Relaxed structures from a DFT study of the ligand transfer Cl* + Zn(C2H5)2 → C2H5* + ZnCl(C2H5), which hands C2H5 to a top Cu atom (originally bonded to 4 Cl) on CuCl2(001)

They can include metastable forms and reference structures, such as a clean host or a free molecule. Learned potentials proposed many of the starting structures, and made any amorphous part.

A slab (60 Cl and 30 Cu atoms, net moment 30 μB), relaxed in r2SCAN+rVV10 with the first 30 atoms held:
90
Lattice="13.0369 0 0 -2.5868 12.7777 0 0 0 25" pbc="T T F"
Cl 9.778 0.508 6
Cl 6.129 1.36 6
Cl 2.48 2.212 6.001
Cl 11.868 3.064 6.001
Cl 8.219 3.916 6
Cl 4.57 4.767 6.001
Cl 0.921 5.619 6.001
Cl 10.309 6.471 6
Cl 6.66 7.323 6.001
Cl 3.011 8.175 6
Cl -0.638 9.027 6
Cl 8.75 9.879 6.001
Cl 5.101 10.73 6
Cl 1.452 11.582 6
Cl -2.197 12.434 6.001
Cu 4.473 0.582 7.36
Cu 0.824 1.434 7.36
Cu 10.212 2.286 7.36
Cu 6.563 3.138 7.36
Cu 2.914 3.989 7.36
Cu -0.735 4.841 7.36
Cu 8.653 5.693 7.36
Cu 5.004 6.545 7.36
Cu 1.355 7.397 7.36
Cu 10.743 8.249 7.36
Cu 7.094 9.1 7.36
Cu 3.445 9.952 7.36
Cu -0.204 10.804 7.36
Cu 9.184 11.656 7.36
Cu 5.535 12.508 7.36
Cl 12.203 0.657 8.717
Cl 8.554 1.509 8.717
Cl 4.905 2.361 8.717
Cl 1.257 3.213 8.718
Cl 10.644 4.065 8.718
Cl 6.995 4.916 8.717
Cl 3.347 5.768 8.717
Cl -0.303 6.62 8.717
Cl 9.085 7.472 8.717
Cl 5.436 8.324 8.717
Cl 1.787 9.176 8.718
Cl -1.862 10.028 8.717
Cl 7.526 10.88 8.717
Cl 3.877 11.732 8.717
Cl 0.229 12.583 8.718
Cl 4.857 0.268 11.752
Cl 1.207 1.121 11.752
Cl 10.596 1.972 11.752
Cl 6.948 2.824 11.752
Cl 3.299 3.676 11.75
Cl -0.35 4.528 11.751
Cl 9.038 5.38 11.753
Cl 5.388 6.232 11.751
Cl 1.741 7.082 11.751
Cl 11.128 7.935 11.753
Cl 7.478 8.788 11.752
Cl 3.829 9.639 11.751
Cl 0.18 10.49 11.753
Cl 9.569 11.342 11.751
Cl 5.92 12.195 11.752
Cu 12.587 0.342 13.11
Cu 8.94 1.195 13.112
Cu 5.291 2.047 13.11
Cu 1.643 2.899 13.11
Cu 11.029 3.751 13.109
Cu 7.381 4.602 13.11
Cu 3.731 5.454 13.109
Cu 0.083 6.306 13.109
Cu 9.471 7.158 13.112
Cu 5.822 8.009 13.109
Cu 2.173 8.86 13.109
Cu -1.478 9.713 13.111
Cu 7.912 10.567 13.11
Cu 4.262 11.418 13.109
Cu 0.614 12.269 13.11
Cl 7.283 0.416 14.469
Cl 3.634 1.269 14.469
Cl -0.014 2.12 14.468
Cl 9.375 2.973 14.47
Cl 5.725 3.824 14.47
Cl 2.075 4.676 14.47
Cl 11.464 5.528 14.469
Cl 7.813 6.38 14.47
Cl 4.166 7.232 14.468
Cl 0.518 8.082 14.469
Cl 9.903 8.936 14.472
Cl 6.255 9.787 14.468
Cl 2.607 10.639 14.468
Cl -1.042 11.492 14.47
Cl 8.345 12.344 14.471

A slab (4 C, 60 Cl, 30 Cu, 10 H and 1 Zn atoms, net moment 28 μB), relaxed in r2SCAN+rVV10 with the first 30 atoms held:
105
Lattice="13.0369 0 0 -2.5868 12.7777 0 0 0 25" pbc="T T F"
Cl 9.778 0.508 6
Cl 6.129 1.36 6
Cl 2.48 2.212 6.001
Cl 11.868 3.064 6
Cl 8.219 3.916 6
Cl 4.57 4.767 6.001
Cl 0.921 5.619 6
Cl 10.309 6.471 6
Cl 6.66 7.323 6.001
Cl 3.011 8.175 6
Cl -0.638 9.027 6
Cl 8.75 9.879 6
Cl 5.101 10.73 6
Cl 1.452 11.582 6
Cl -2.197 12.434 6.001
Cu 4.473 0.582 7.36
Cu 0.824 1.434 7.36
Cu 10.212 2.286 7.36
Cu 6.563 3.138 7.36
Cu 2.914 3.989 7.36
Cu -0.735 4.841 7.36
Cu 8.653 5.693 7.36
Cu 5.004 6.545 7.36
Cu 1.355 7.397 7.36
Cu 10.743 8.249 7.36
Cu 7.094 9.1 7.36
Cu 3.445 9.952 7.36
Cu -0.204 10.804 7.36
Cu 9.184 11.656 7.36
Cu 5.535 12.508 7.36
Cl 12.196 0.662 8.711
Cl 8.552 1.507 8.718
Cl 4.908 2.358 8.719
Cl 1.258 3.212 8.718
Cl 10.643 4.065 8.719
Cl 6.996 4.916 8.72
Cl 3.352 5.766 8.722
Cl -0.3 6.618 8.719
Cl 9.084 7.474 8.723
Cl 5.443 8.322 8.729
Cl 1.794 9.172 8.721
Cl -1.854 10.022 8.711
Cl 7.535 10.872 8.734
Cl 3.879 11.727 8.722
Cl 0.228 12.584 8.716
Cl 9.841 11.259 11.581
Cl 4.903 0.255 11.746
Cl 1.239 1.12 11.709
Cl 10.555 1.95 11.729
Cl 6.946 2.829 11.74
Cl 11.175 7.941 11.715
Cl 0.282 10.484 11.72
Cl 5.841 12.212 11.683
Cl 3.284 3.66 11.766
Cl -0.387 4.518 11.758
Cl 9.003 5.378 11.831
Cl 1.72 7.074 11.76
Cl 3.824 9.605 11.789
Cl 5.371 6.223 11.853
Cl 7.348 8.864 11.971
Cu 7.745 11.128 12.336
Cu 12.618 0.252 13.036
Cu -1.517 9.755 13.006
Cu 8.897 1.229 13.102
Cu 5.276 2.085 13.1
Cu 1.617 2.849 13.108
Cu 11.03 3.692 13.127
Cu 7.271 4.656 13.071
Cu 0.098 6.265 13.132
Cu 5.392 8.129 13.107
Cu 2.065 8.893 13.096
Cu 4.132 11.474 13.084
Cu 0.628 12.285 13.073
Cu 3.667 5.407 13.164
Cu 9.9 6.914 13.283
Zn 7.854 8.654 14.284
Cl 8.304 12.229 14.289
Cl -0.076 2.056 14.417
Cl -1.046 11.503 14.4
Cl 7.272 0.416 14.463
Cl 3.615 1.269 14.453
Cl 9.373 2.956 14.497
Cl 5.699 3.86 14.489
Cl 1.977 4.61 14.488
Cl 11.474 5.487 14.53
Cl 0.456 8.067 14.479
Cl 2.536 10.638 14.491
Cl 3.947 7.157 14.561
Cl 7.889 6.357 14.687
Cl 10.061 8.891 14.69
Cl 5.965 9.673 14.842
H 7.993 8.569 16.746
H 5.963 7.001 16.925
C 8.033 8.625 17.845
H 7.677 10.766 17.891
C 6.088 6.975 18.011
H 6.209 9.8 17.994
H 8.184 6.496 18.053
H 9.091 8.744 18.096
H 5.802 5.978 18.35
C 7.254 9.849 18.304
C 7.525 7.298 18.403
H 5.38 7.685 18.44
H 7.275 9.931 19.394
H 7.616 7.315 19.494

A slab (4 C, 60 Cl, 30 Cu, 10 H and 1 Zn atoms, net moment 28 μB), relaxed in r2SCAN+rVV10 with the first 30 atoms held:
105
Lattice="13.0369 0 0 -2.5868 12.7777 0 0 0 25" pbc="T T F"
Cl 9.778 0.508 6
Cl 6.129 1.36 6
Cl 2.48 2.212 6.001
Cl 11.868 3.064 6
Cl 8.219 3.916 6
Cl 4.57 4.767 6.001
Cl 0.921 5.619 6
Cl 10.309 6.471 6
Cl 6.66 7.323 6.001
Cl 3.011 8.175 6
Cl -0.638 9.027 6
Cl 8.75 9.879 6
Cl 5.101 10.73 6
Cl 1.452 11.582 6
Cl -2.197 12.434 6.001
Cu 4.473 0.582 7.36
Cu 0.824 1.434 7.36
Cu 10.212 2.286 7.36
Cu 6.563 3.138 7.36
Cu 2.914 3.989 7.36
Cu -0.735 4.841 7.36
Cu 8.653 5.693 7.36
Cu 5.004 6.545 7.36
Cu 1.355 7.397 7.36
Cu 10.743 8.249 7.36
Cu 7.094 9.1 7.36
Cu 3.445 9.952 7.36
Cu -0.204 10.804 7.36
Cu 9.184 11.656 7.36
Cu 5.535 12.508 7.36
Cl 12.204 0.655 8.72
Cl 8.558 1.504 8.721
Cl 4.905 2.361 8.717
Cl 1.255 3.213 8.717
Cl 10.645 4.063 8.719
Cl 6.998 4.913 8.72
Cl 3.347 5.767 8.719
Cl -0.303 6.621 8.72
Cl 9.082 7.475 8.717
Cl 5.437 8.323 8.719
Cl 1.793 9.173 8.719
Cl -1.857 10.025 8.72
Cl 7.53 10.878 8.721
Cl 3.882 11.728 8.722
Cl 0.228 12.586 8.716
Cl 1.225 1.118 11.728
Cl 6.972 2.74 11.722
Cl 3.301 3.648 11.733
Cl 9.029 5.363 11.747
Cl 5.402 6.173 11.72
Cl 0.311 10.473 11.682
Cl 9.664 11.286 11.731
Cl 4.922 0.228 11.752
Cl 10.59 1.962 11.755
Cl -0.378 4.543 11.753
Cl 1.733 7.077 11.758
Cl 11.096 7.956 11.788
Cl 7.452 8.789 11.761
Cl 3.874 9.601 11.795
Cl 5.961 12.14 11.789
Cu -1.514 9.851 12.925
Cu 7.321 4.589 13.032
Cu 7.877 10.643 13.006
Cu 12.61 0.33 13.087
Cu 8.915 1.21 13.098
Cu 5.285 2.049 13.078
Cu 1.654 2.884 13.101
Cu 11.012 3.753 13.108
Cu 3.734 5.429 13.097
Cu 0.062 6.316 13.111
Cu 9.459 7.128 13.098
Cu 5.771 7.974 13.061
Cu 2.13 8.876 13.095
Cu 4.188 11.462 13.067
Cu 0.611 12.251 13.065
Cl 3.631 1.256 14.436
Cl 5.71 3.814 14.448
Cl -1.067 11.488 14.418
Cl 8.349 12.347 14.443
Cl 7.302 0.388 14.489
Cl -0.017 2.123 14.451
Cl 9.364 2.97 14.477
Cl 2.063 4.665 14.457
Cl 11.443 5.527 14.483
Cl 7.773 6.407 14.478
Cl 4.175 7.201 14.475
Cl 0.499 8.084 14.473
Cl 2.613 10.626 14.484
Cl 9.811 8.854 14.616
Cl 6.317 9.712 14.579
Zn 7.922 8.653 16.059
H 9.145 10.738 16.708
H 6.751 11.484 16.912
H 6.447 6.915 17.051
H 8.764 5.891 17.181
C 8.452 10.242 17.387
C 7.278 7.432 17.535
C 7.241 11.024 17.77
C 8.386 6.516 17.991
H 8.948 9.695 18.185
H 6.905 8.089 18.319
H 6.509 10.427 18.316
H 9.228 7.065 18.418
H 7.542 11.843 18.439
H 8.016 5.842 18.774

A slab (4 C, 60 Cl, 30 Cu, 10 H and 1 Zn atoms, net moment 28 μB), relaxed in r2SCAN+rVV10 with the first 30 atoms held:
105
Lattice="13.0369 0 0 -2.5868 12.7777 0 0 0 25" pbc="T T F"
Cl 9.778 0.508 6
Cl 6.129 1.36 6
Cl 2.48 2.212 6.001
Cl 11.868 3.064 6
Cl 8.219 3.916 6
Cl 4.57 4.767 6.001
Cl 0.921 5.619 6
Cl 10.309 6.471 6
Cl 6.66 7.323 6.001
Cl 3.011 8.175 6
Cl -0.638 9.027 6
Cl 8.75 9.879 6
Cl 5.101 10.73 6
Cl 1.452 11.582 6
Cl -2.197 12.434 6.001
Cu 4.473 0.582 7.36
Cu 0.824 1.434 7.36
Cu 10.212 2.286 7.36
Cu 6.563 3.138 7.36
Cu 2.914 3.989 7.36
Cu -0.735 4.841 7.36
Cu 8.653 5.693 7.36
Cu 5.004 6.545 7.36
Cu 1.355 7.397 7.36
Cu 10.743 8.249 7.36
Cu 7.094 9.1 7.36
Cu 3.445 9.952 7.36
Cu -0.204 10.804 7.36
Cu 9.184 11.656 7.36
Cu 5.535 12.508 7.36
Cl 12.205 0.656 8.72
Cl 8.558 1.504 8.72
Cl 4.903 2.361 8.715
Cl 1.256 3.213 8.718
Cl 10.645 4.064 8.72
Cl 6.998 4.913 8.72
Cl 3.349 5.767 8.72
Cl -0.302 6.619 8.719
Cl 9.082 7.475 8.716
Cl 5.439 8.321 8.721
Cl 1.793 9.173 8.72
Cl -1.858 10.026 8.719
Cl 7.529 10.878 8.72
Cl 3.882 11.727 8.723
Cl 0.228 12.586 8.715
Cl 1.22 1.128 11.737
Cl 6.974 2.699 11.692
Cl 3.293 3.661 11.739
Cl 5.442 6.159 11.745
Cl 11.119 7.964 11.748
Cl 0.298 10.491 11.689
Cl 9.634 11.32 11.733
Cl 4.905 0.226 11.758
Cl 10.589 1.974 11.764
Cl -0.383 4.551 11.752
Cl 9.001 5.378 11.763
Cl 1.735 7.089 11.761
Cl 7.44 8.815 11.771
Cl 3.882 9.605 11.797
Cl 5.96 12.149 11.801
Cu -1.501 9.832 12.947
Cu 7.256 4.593 12.953
Cu 5.733 8.016 13.041
Cu 7.891 10.647 13.043
Cu 12.603 0.342 13.104
Cu 8.9 1.232 13.096
Cu 5.292 2.058 13.076
Cu 1.649 2.889 13.11
Cu 11.005 3.769 13.111
Cu 3.737 5.439 13.101
Cu 0.056 6.327 13.106
Cu 9.48 7.149 13.06
Cu 2.125 8.893 13.091
Cu 4.188 11.476 13.071
Cu 0.601 12.265 13.074
Cl 3.629 1.271 14.439
Cl 5.716 3.842 14.436
Cl -1.061 11.494 14.431
Cl 7.287 0.409 14.486
Cl -0.021 2.138 14.462
Cl 9.355 2.989 14.473
Cl 2.058 4.677 14.458
Cl 11.437 5.551 14.482
Cl 4.151 7.225 14.468
Cl 0.493 8.098 14.47
Cl 9.807 8.932 14.51
Cl 2.61 10.635 14.486
Cl 8.357 12.346 14.479
Cl 7.847 6.465 14.581
Cl 6.329 9.732 14.6
Zn 7.908 8.44 15.98
H 5.935 7.146 16.602
H 8.835 10.51 16.882
H 10.806 8.976 17.128
C 6.604 7.56 17.357
C 8.757 9.59 17.467
H 7.805 5.789 17.645
H 6.159 8.406 17.873
C 10.068 9.025 17.928
C 7.288 6.555 18.225
H 8.007 9.684 18.247
H 9.969 8.03 18.368
H 10.478 9.671 18.716
H 6.538 6.038 18.838
H 7.995 7.015 18.918

A slab (2 C, 59 Cl, 30 Cu and 5 H atoms, net moment 28 μB), relaxed in r2SCAN+rVV10 with the first 30 atoms held:
96
Lattice="13.0369 0 0 -2.5868 12.7777 0 0 0 25" pbc="T T F"
Cl 9.778 0.508 6
Cl 6.129 1.36 6
Cl 2.48 2.212 6.001
Cl 11.868 3.064 6.001
Cl 8.219 3.916 6
Cl 4.57 4.767 6.001
Cl 0.921 5.619 6.001
Cl 10.309 6.471 6
Cl 6.66 7.323 6.001
Cl 3.011 8.175 6
Cl -0.638 9.027 6
Cl 8.75 9.879 6.001
Cl 5.101 10.73 6
Cl 1.452 11.582 6
Cl -2.197 12.434 6.001
Cu 4.473 0.582 7.36
Cu 0.824 1.434 7.36
Cu 10.212 2.286 7.36
Cu 6.563 3.138 7.36
Cu 2.914 3.989 7.36
Cu -0.735 4.841 7.36
Cu 8.653 5.693 7.36
Cu 5.004 6.545 7.36
Cu 1.355 7.397 7.36
Cu 10.743 8.249 7.36
Cu 7.094 9.1 7.36
Cu 3.445 9.952 7.36
Cu -0.204 10.804 7.36
Cu 9.184 11.656 7.36
Cu 5.535 12.508 7.36
Cl 12.189 0.678 8.699
Cl 8.55 1.511 8.715
Cl 4.905 2.359 8.719
Cl 1.26 3.216 8.719
Cl 10.642 4.068 8.71
Cl 6.982 4.924 8.71
Cl 3.355 5.765 8.726
Cl -0.303 6.62 8.715
Cl 5.453 8.311 8.735
Cl 1.789 9.172 8.719
Cl -1.869 10.031 8.704
Cl 7.529 10.874 8.717
Cl 3.879 11.728 8.718
Cl 0.227 12.583 8.718
Cl 9.096 7.455 8.762
Cl 9.683 11.453 11.509
Cl 9.049 5.095 11.611
Cu 9.077 7.301 11.645
Cl 1.289 1.131 11.713
Cl 10.622 1.887 11.724
Cl -0.344 4.476 11.712
Cl 11.238 7.924 11.658
Cl 0.222 10.446 11.738
Cl 5.944 12.083 11.742
Cl 4.873 0.215 11.754
Cl 6.932 2.699 11.75
Cl 3.344 3.691 11.822
Cl 1.763 7.006 11.764
Cl 3.832 9.572 11.76
Cl 7.535 8.815 11.916
Cl 5.493 6.216 12.261
Cu 12.606 0.32 13.005
Cu -0.031 6.314 13.022
Cu 2.095 8.878 13.029
Cu 4.207 11.401 13.017
Cu 9.016 1.045 13.112
Cu 5.298 1.983 13.136
Cu 1.638 2.867 13.111
Cu 11.026 3.695 13.063
Cu 7.464 4.427 13.106
Cu -1.465 9.67 13.091
Cu 8.509 10.367 13.134
Cu 0.6 12.248 13.083
Cu 3.576 5.474 13.201
Cl -0.023 2.038 14.433
Cl 11.43 5.47 14.41
Cl 0.445 8.079 14.411
Cl -1.038 11.484 14.43
Cl 8.383 12.225 14.401
Cl 7.353 0.273 14.477
Cl 3.643 1.221 14.483
Cl 9.416 2.851 14.455
Cl 1.988 4.592 14.535
Cl 7.972 6.197 14.5
Cu 5.966 6.923 14.469
Cl 9.884 9.05 14.457
Cl 2.613 10.595 14.451
Cl 5.858 3.658 14.583
Cl 3.834 7.229 14.705
H 5.557 8.558 16.162
C 6.166 7.674 16.347
H 8.091 8.656 16.291
H 5.608 6.878 16.84
C 7.51 7.962 16.897
H 8.1 7.073 17.105
H 7.322 8.474 17.855

A slab (2 C, 59 Cl, 30 Cu and 5 H atoms, net moment 28 μB), relaxed in r2SCAN+rVV10 with the first 30 atoms held:
96
Lattice="13.0369 0 0 -2.5868 12.7777 0 0 0 27.5" pbc="T T F"
Cl 9.778 0.508 6
Cl 6.129 1.36 6
Cl 2.48 2.212 6.001
Cl 11.868 3.064 6
Cl 8.219 3.916 6
Cl 4.57 4.767 6.001
Cl 0.921 5.619 6
Cl 10.309 6.471 6
Cl 6.66 7.323 6.001
Cl 3.011 8.175 6
Cl -0.638 9.027 6
Cl 8.75 9.879 6
Cl 5.101 10.73 6
Cl 1.452 11.582 6
Cl -2.197 12.434 6.001
Cu 4.473 0.582 7.36
Cu 0.824 1.434 7.36
Cu 10.212 2.286 7.36
Cu 6.563 3.138 7.36
Cu 2.914 3.989 7.36
Cu -0.735 4.841 7.36
Cu 8.653 5.693 7.36
Cu 5.004 6.545 7.36
Cu 1.355 7.397 7.36
Cu 10.743 8.249 7.36
Cu 7.094 9.1 7.36
Cu 3.445 9.952 7.36
Cu -0.204 10.804 7.36
Cu 9.184 11.656 7.36
Cu 5.535 12.508 7.36
Cl 12.193 0.668 8.707
Cl 8.55 1.509 8.716
Cl 4.906 2.359 8.719
Cl 1.258 3.214 8.718
Cl 10.641 4.067 8.717
Cl 6.995 4.915 8.719
Cl 3.351 5.766 8.721
Cl -0.3 6.619 8.72
Cl 9.082 7.473 8.72
Cl 5.438 8.323 8.72
Cl 1.788 9.175 8.718
Cl -1.856 10.023 8.713
Cl 7.534 10.872 8.731
Cl 3.876 11.733 8.717
Cl 0.228 12.583 8.719
Cl 9.822 11.321 11.567
Cl 1.275 1.13 11.735
Cl 10.581 1.986 11.721
Cl -0.345 4.525 11.748
Cl 3.794 9.647 11.742
Cl 5.888 12.209 11.666
Cl 4.875 0.258 11.755
Cl 6.94 2.832 11.765
Cl 3.324 3.67 11.767
Cl 9.006 5.412 11.778
Cl 1.757 7.066 11.768
Cl 11.116 7.927 11.761
Cl 0.21 10.469 11.768
Cl 5.413 6.235 11.854
Cl 7.298 8.853 12.015
Cu 7.767 11.029 12.409
Cu 12.598 0.284 13.029
Cu 4.098 11.516 12.978
Cu 8.972 1.19 13.112
Cu 5.275 2.066 13.11
Cu 1.637 2.897 13.101
Cu 11.065 3.72 13.129
Cu 7.375 4.603 13.138
Cu 3.723 5.441 13.135
Cu 0.089 6.294 13.116
Cu 2.132 8.888 13.085
Cu -1.525 9.742 13.081
Cu 0.576 12.286 13.091
Cu 9.496 7.145 13.162
Cu 5.854 7.928 13.395
H 5.753 10.167 14.226
Cl 8.26 12.279 14.28
Cl 7.305 0.384 14.436
Cl -0.047 2.083 14.416
Cl 3.643 1.255 14.474
Cl 9.386 2.965 14.476
Cl 5.74 3.8 14.511
Cl 2.065 4.655 14.487
Cl 11.484 5.507 14.484
Cl 0.539 8.062 14.481
Cl 9.972 8.891 14.519
Cl 2.612 10.628 14.487
Cl -1.061 11.5 14.463
Cl 7.867 6.331 14.564
Cl 4.161 7.186 14.57
H 7.35 9.381 14.587
C 6.275 9.358 14.745
C 5.87 9.144 16.156
H 4.795 9.185 16.317
H 6.279 8.224 16.575
H 6.324 9.975 16.721

A slab (2 C, 59 Cl, 30 Cu and 5 H atoms, net moment 28 μB), relaxed in r2SCAN+rVV10 with the first 30 atoms held:
96
Lattice="13.0369 0 0 -2.5868 12.7777 0 0 0 27.5" pbc="T T F"
Cl 9.778 0.508 6
Cl 6.129 1.36 6
Cl 2.48 2.212 6.001
Cl 11.868 3.064 6
Cl 8.219 3.916 6
Cl 4.57 4.767 6.001
Cl 0.921 5.619 6
Cl 10.309 6.471 6
Cl 6.66 7.323 6.001
Cl 3.011 8.175 6
Cl -0.638 9.027 6
Cl 8.75 9.879 6
Cl 5.101 10.73 6
Cl 1.452 11.582 6
Cl -2.197 12.434 6.001
Cu 4.473 0.582 7.36
Cu 0.824 1.434 7.36
Cu 10.212 2.286 7.36
Cu 6.563 3.138 7.36
Cu 2.914 3.989 7.36
Cu -0.735 4.841 7.36
Cu 8.653 5.693 7.36
Cu 5.004 6.545 7.36
Cu 1.355 7.397 7.36
Cu 10.743 8.249 7.36
Cu 7.094 9.1 7.36
Cu 3.445 9.952 7.36
Cu -0.204 10.804 7.36
Cu 9.184 11.656 7.36
Cu 5.535 12.508 7.36
Cl 12.204 0.655 8.718
Cl 8.557 1.505 8.72
Cl 4.913 2.355 8.712
Cl 1.244 3.22 8.706
Cl 10.642 4.066 8.717
Cl 6.994 4.919 8.721
Cl 3.358 5.76 8.733
Cl -0.302 6.623 8.717
Cl 9.088 7.471 8.72
Cl 5.44 8.319 8.725
Cl 1.789 9.175 8.719
Cl -1.859 10.027 8.72
Cl 7.531 10.874 8.722
Cl 3.881 11.728 8.72
Cl 0.229 12.583 8.718
Cl 3.366 3.43 11.55
Cl 4.885 0.254 11.744
Cl 1.206 1.055 11.718
Cl 10.605 1.967 11.747
Cl 6.964 2.842 11.75
Cl -0.37 4.548 11.711
Cl 1.715 7.124 11.654
Cl 0.192 10.481 11.733
Cl 9.009 5.403 11.767
Cl 11.124 7.944 11.756
Cl 3.836 9.665 11.781
Cl 9.569 11.315 11.77
Cl 5.946 12.177 11.779
Cl 7.467 8.761 11.894
Cl 5.288 6.376 12.133
Cu 3.201 5.501 12.361
Cu 1.707 2.888 13.022
Cu 2.032 9.017 12.98
Cu 12.592 0.347 13.099
Cu 8.958 1.195 13.117
Cu 5.263 2.093 13.066
Cu 11.072 3.728 13.122
Cu 0.102 6.276 13.112
Cu 9.482 7.161 13.131
Cu -1.498 9.732 13.094
Cu 4.211 11.487 13.079
Cu 0.588 12.309 13.068
Cu 7.407 4.584 13.158
Cu 7.941 10.566 13.172
Cu 5.838 8.054 13.418
H 3.772 6.96 14.181
Cl 2.112 4.756 14.275
Cl 3.613 1.299 14.435
Cl 0.019 2.158 14.411
Cl 0.567 8.071 14.44
Cl 7.311 0.415 14.484
Cl 9.415 2.956 14.483
Cl 5.798 3.75 14.513
Cl 11.485 5.517 14.475
Cl 9.947 8.927 14.508
Cl 2.552 10.722 14.455
Cl -1.033 11.498 14.454
Cl 8.376 12.361 14.498
Cl 7.92 6.324 14.563
Cl 6.333 9.806 14.638
C 4.416 7.619 14.761
H 4.003 8.618 14.88
H 5.398 6.03 15.837
C 4.961 7.013 16
H 5.666 7.659 16.52
H 4.096 6.865 16.667

A slab (2 C, 59 Cl, 30 Cu and 5 H atoms, net moment 28 μB), relaxed in r2SCAN+rVV10 with the first 30 atoms held:
96
Lattice="13.0369 0 0 -2.5868 12.7777 0 0 0 27.5" pbc="T T F"
Cl 9.778 0.508 6
Cl 6.129 1.36 6
Cl 2.48 2.212 6.001
Cl 11.868 3.064 6
Cl 8.219 3.916 6
Cl 4.57 4.767 6.001
Cl 0.921 5.619 6
Cl 10.309 6.471 6
Cl 6.66 7.323 6.001
Cl 3.011 8.175 6
Cl -0.638 9.027 6
Cl 8.75 9.879 6
Cl 5.101 10.73 6
Cl 1.452 11.582 6
Cl -2.197 12.434 6.001
Cu 4.473 0.582 7.36
Cu 0.824 1.434 7.36
Cu 10.212 2.286 7.36
Cu 6.563 3.138 7.36
Cu 2.914 3.989 7.36
Cu -0.735 4.841 7.36
Cu 8.653 5.693 7.36
Cu 5.004 6.545 7.36
Cu 1.355 7.397 7.36
Cu 10.743 8.249 7.36
Cu 7.094 9.1 7.36
Cu 3.445 9.952 7.36
Cu -0.204 10.804 7.36
Cu 9.184 11.656 7.36
Cu 5.535 12.508 7.36
Cl 12.195 0.665 8.708
Cl 8.552 1.507 8.718
Cl 4.904 2.361 8.717
Cl 1.259 3.213 8.718
Cl 10.643 4.066 8.717
Cl 6.995 4.916 8.719
Cl 3.353 5.765 8.722
Cl -0.299 6.618 8.72
Cl 9.083 7.473 8.721
Cl 5.444 8.319 8.727
Cl 1.792 9.173 8.72
Cl -1.857 10.023 8.713
Cl 7.535 10.87 8.732
Cl 3.88 11.729 8.72
Cl 0.227 12.583 8.716
Cl 9.778 11.309 11.592
Cl 4.836 0.268 11.696
Cl 1.247 1.133 11.719
Cl 10.584 1.964 11.706
Cl 6.919 2.825 11.708
Cl -0.333 4.512 11.735
Cl 9.022 5.388 11.74
Cl 11.124 7.904 11.741
Cl 0.175 10.466 11.723
Cl 5.881 12.189 11.686
Cl 3.314 3.696 11.77
Cl 1.78 7.056 11.774
Cl 3.821 9.628 11.803
Cl 5.406 6.26 11.925
Cl 7.326 8.847 12.265
Cu 7.74 11.046 12.495
Cu 12.597 0.276 13.045
Cu 4.052 11.539 12.973
Cu 8.953 1.19 13.093
Cu 5.25 2.063 13.06
Cu 1.641 2.888 13.102
Cu 11.086 3.684 13.117
Cu 7.403 4.548 13.103
Cu 0.114 6.271 13.112
Cu 2.108 8.894 13.078
Cu -1.527 9.72 13.061
Cu 0.552 12.283 13.051
Cu 3.731 5.435 13.194
Cu 9.556 7.075 13.168
Cu 5.929 7.818 13.591
Cl 8.272 12.305 14.337
Cl 7.212 0.468 14.385
Cl 3.605 1.269 14.427
Cl -0.043 2.082 14.42
Cl 2.455 10.716 14.418
Cl -1.092 11.498 14.427
Cl 9.403 2.938 14.465
Cl 5.736 3.784 14.475
Cl 2.061 4.639 14.507
Cl 11.518 5.464 14.477
Cl 0.546 8.04 14.481
H 5.814 10.757 14.538
Cl 7.993 6.168 14.589
Cl 10.067 8.8 14.55
Cl 4.154 7.16 14.691
H 7.573 9.005 14.928
C 6.533 8.854 15.199
C 5.745 10.084 15.397
H 4.704 9.904 15.654
H 6.392 8.073 15.941
H 6.207 10.646 16.224

A slab (2 C, 59 Cl, 30 Cu and 5 H atoms, net moment 28 μB), relaxed in r2SCAN+rVV10 with the first 30 atoms held:
96
Lattice="13.0369 0 0 -2.5868 12.7777 0 0 0 27.5" pbc="T T F"
Cl 9.778 0.508 6
Cl 6.129 1.36 6
Cl 2.48 2.212 6.001
Cl 11.868 3.064 6
Cl 8.219 3.916 6
Cl 4.57 4.767 6.001
Cl 0.921 5.619 6
Cl 10.309 6.471 6
Cl 6.66 7.323 6.001
Cl 3.011 8.175 6
Cl -0.638 9.027 6
Cl 8.75 9.879 6
Cl 5.101 10.73 6
Cl 1.452 11.582 6
Cl -2.197 12.434 6.001
Cu 4.473 0.582 7.36
Cu 0.824 1.434 7.36
Cu 10.212 2.286 7.36
Cu 6.563 3.138 7.36
Cu 2.914 3.989 7.36
Cu -0.735 4.841 7.36
Cu 8.653 5.693 7.36
Cu 5.004 6.545 7.36
Cu 1.355 7.397 7.36
Cu 10.743 8.249 7.36
Cu 7.094 9.1 7.36
Cu 3.445 9.952 7.36
Cu -0.204 10.804 7.36
Cu 9.184 11.656 7.36
Cu 5.535 12.508 7.36
Cl 12.204 0.655 8.719
Cl 8.558 1.506 8.72
Cl 4.913 2.355 8.713
Cl 1.246 3.219 8.708
Cl 10.643 4.065 8.718
Cl 6.994 4.918 8.722
Cl 3.357 5.761 8.73
Cl -0.302 6.622 8.719
Cl 9.088 7.47 8.72
Cl 5.439 8.321 8.722
Cl 1.788 9.175 8.719
Cl -1.858 10.025 8.721
Cl 7.531 10.874 8.722
Cl 3.88 11.73 8.718
Cl 0.23 12.582 8.72
Cl 3.37 3.431 11.564
Cl 1.212 1.054 11.738
Cl 10.601 1.97 11.748
Cl -0.365 4.542 11.721
Cl 1.727 7.11 11.67
Cl 3.813 9.679 11.741
Cl 0.196 10.476 11.75
Cl 4.886 0.247 11.765
Cl 6.956 2.841 11.759
Cl 9.004 5.406 11.775
Cl 11.121 7.942 11.766
Cl 9.583 11.321 11.767
Cl 5.943 12.183 11.767
Cl 7.479 8.767 11.854
Cl 5.292 6.399 12.013
Cu 3.272 5.492 12.438
Cu 1.705 2.903 13.032
Cu 2.043 9.002 12.975
Cu 12.591 0.347 13.105
Cu 8.956 1.192 13.118
Cu 5.254 2.094 13.076
Cu 11.072 3.722 13.128
Cu 0.099 6.281 13.109
Cu 9.47 7.163 13.137
Cu -1.497 9.732 13.105
Cu 7.926 10.58 13.138
Cu 4.231 11.458 13.083
Cu 0.587 12.305 13.085
Cu 7.402 4.584 13.161
Cu 5.906 8.004 13.392
H 3.69 7.599 14.185
Cl 2.127 4.773 14.288
Cl 0.017 2.162 14.417
Cl 0.558 8.071 14.438
Cl 7.311 0.402 14.482
Cl 3.624 1.287 14.457
Cl 9.402 2.962 14.483
Cl 5.785 3.768 14.517
Cl 11.478 5.52 14.473
Cl 9.935 8.926 14.508
Cl 2.616 10.641 14.477
Cl -1.027 11.488 14.473
Cl 8.365 12.361 14.491
H 4.824 6.248 14.612
Cl 7.879 6.339 14.567
Cl 6.302 9.802 14.573
C 4.586 7.302 14.737
C 4.655 7.785 16.138
H 4.37 8.827 16.257
H 5.629 7.606 16.596
H 3.927 7.174 16.696
